Relaxed crystal structures

NbS (P63mc), relaxed in PBE:
{"group": "P6_3mc", "cell": {"a": 6.668, "c": 6.584}, "sites": [["Nb", "2a", 0, 0, 0], ["Nb", "6c", 0.4816, 0.5184, 0.002], ["S", "2b", "1/3", "2/3", 0.2824], ["S", "6c", 0.1661, 0.8339, 0.7426]]}

Nb5S8 (R3m), relaxed in PBE:
{"group": "R3m", "cell": {"a": 6.725, "c": 18.482}, "sites": [["Nb", "3a", 0, 0, 0.005], ["Nb", "9b", 0.496, 0.504, 0.0048], ["Nb", "3a", 0, 0, 0.8345], ["S", "9b", 0.8365, 0.1635, 0.0891], ["S", "9b", 0.833, 0.167, 0.92], ["S", "3a", "1/3", "2/3", 0.0905], ["S", "3a", "1/3", "2/3", 0.9193]]}

Nb3S5 (Cm), relaxed in PBE:
{"group": "Cm", "cell": {"a": 5.847, "b": 16.747, "c": 6.327, "beta": 107.9}, "sites": [["Nb", "2a", 0, 0, 0], ["Nb", "4b", 0.0181, 0.2022, -0.0069], ["Nb", "4b", 0.0049, 0.4001, 0.0005], ["Nb", "2a", 0.822, 0, 0.4553], ["S", "2a", 0.4068, 0, 0.2538], ["S", "4b", 0.4317, 0.2009, 0.255], ["S", "4b", 0.4341, 0.3933, 0.2536], ["S", "2a", 0.2494, 0, 0.7346], ["S", "4b", 0.2601, 0.1998, 0.7359], ["S", "4b", 0.2513, 0.3998, 0.7335]]}

Nb3S5 (P1), relaxed in PBE:
{"group": "P1", "cell": {"a": 5.842, "b": 8.878, "c": 7.161, "alpha": 69.42, "beta": 105.64, "gamma": 70.84}, "sites": [["Nb", "1a", 0, 0, 0], ["Nb", "1a", 0.7944, 0.4024, 0.0088], ["Nb", "1a", 0.5938, 0.8068, -0.0012], ["Nb", "1a", 0.3928, 0.202, 0.0068], ["Nb", "1a", 0.2035, 0.5986, 0.0084], ["Nb", "1a", 0.7049, 0.2205, 0.4636], ["S", "1a", 0.4654, 0.8997, 0.2573], ["S", "1a", 0.2494, 0.2976, 0.2659], ["S", "1a", 0.0631, 0.7028, 0.256], ["S", "1a", 0.8761, 0.0879, 0.26], ["S", "1a", 0.6685, 0.5133, 0.265], ["S", "1a", 0.1882, 0.1097, 0.7373], ["S", "1a", 0.9949, 0.5042, 0.7501], ["S", "1a", 0.7921, 0.9055, 0.7384], ["S", "1a", 0.5883, 0.3081, 0.7422], ["S", "1a", 0.3939, 0.7024, 0.7468]]}

Nb7S12 (Pm), relaxed in PBE:
{"group": "Pm", "cell": {"a": 5.838, "b": 10.053, "c": 6.34, "beta": 107.71}, "sites": [["Nb", "1a", 0, 0, 0], ["Nb", "2c", 0.0207, 0.3356, 0.992], ["Nb", "2c", 0.5057, 0.1677, -0.0001], ["Nb", "1b", 0.5207, 0.5, 0.9906], ["Nb", "1a", 0.8248, 0, 0.4535], ["S", "1a", 0.409, 0, 0.2521], ["S", "2c", 0.4334, 0.3372, 0.2519], ["S", "2c", 0.935, 0.1786, 0.2532], ["S", "1b", 0.9359, 0.5, 0.2489], ["S", "1a", 0.2501, 0, 0.7358], ["S", "2c", 0.2645, 0.3335, 0.7361], ["S", "2c", 0.7532, 0.1663, 0.7333], ["S", "1b", 0.7662, 0.5, 0.7337]]}

Nb3S5 (Cm), relaxed in PBE:
{"group": "Cm", "cell": {"a": 29.186, "b": 3.331, "c": 6.59, "beta": 107.81}, "sites": [["Nb", "2a", 0, 0, 0.005], ["Nb", "2a", 0.1936, 0, 0.0019], ["Nb", "2a", 0.3997, 0, 0.0496], ["Nb", "2a", 0.5943, 0, -0.008], ["Nb", "2a", 0.7946, 0, 0.0247], ["Nb", "2a", 0.9587, 0, 0.4942], ["S", "2a", 0.0814, 0, 0.2473], ["S", "2a", 0.2758, 0, 0.2653], ["S", "2a", 0.486, 0, 0.2698], ["S", "2a", 0.6766, 0, 0.2458], ["S", "2a", 0.8753, 0, 0.2884], ["S", "2a", 0.044, 0, 0.7386], ["S", "2a", 0.2471, 0, 0.7684], ["S", "2a", 0.4433, 0, 0.7614], ["S", "2a", 0.6449, 0, 0.7502], ["S", "2a", 0.849, 0, 0.7979]]}

Nb3S5 (P1), relaxed in PBE:
{"group": "P1", "cell": {"a": 5.84, "b": 8.877, "c": 6.324, "alpha": 101.33, "beta": 81.15, "gamma": 70.91}, "sites": [["Nb", "1a", 0, 0, 0], ["Nb", "1a", 0.8163, 0.3957, -0.0089], ["Nb", "1a", 0.5914, 0.7981, -0.0012], ["Nb", "1a", 0.4037, 0.2018, -0.0091], ["Nb", "1a", 0.2088, 0.5981, 0.0003], ["Nb", "1a", 0.1464, 0.8868, 0.4527], ["S", "1a", 0.2679, 0.0631, 0.254], ["S", "1a", 0.0729, 0.4474, 0.2529], ["S", "1a", 0.8494, 0.8484, 0.2513], ["S", "1a", 0.6703, 0.251, 0.2479], ["S", "1a", 0.4847, 0.6356, 0.2563], ["S", "1a", 0.4036, 0.9449, 0.7318], ["S", "1a", 0.2101, 0.3487, 0.7339], ["S", "1a", 0.0062, 0.7465, 0.7363], ["S", "1a", 0.8106, 0.1453, 0.7297], ["S", "1a", 0.6059, 0.5478, 0.7373]]}
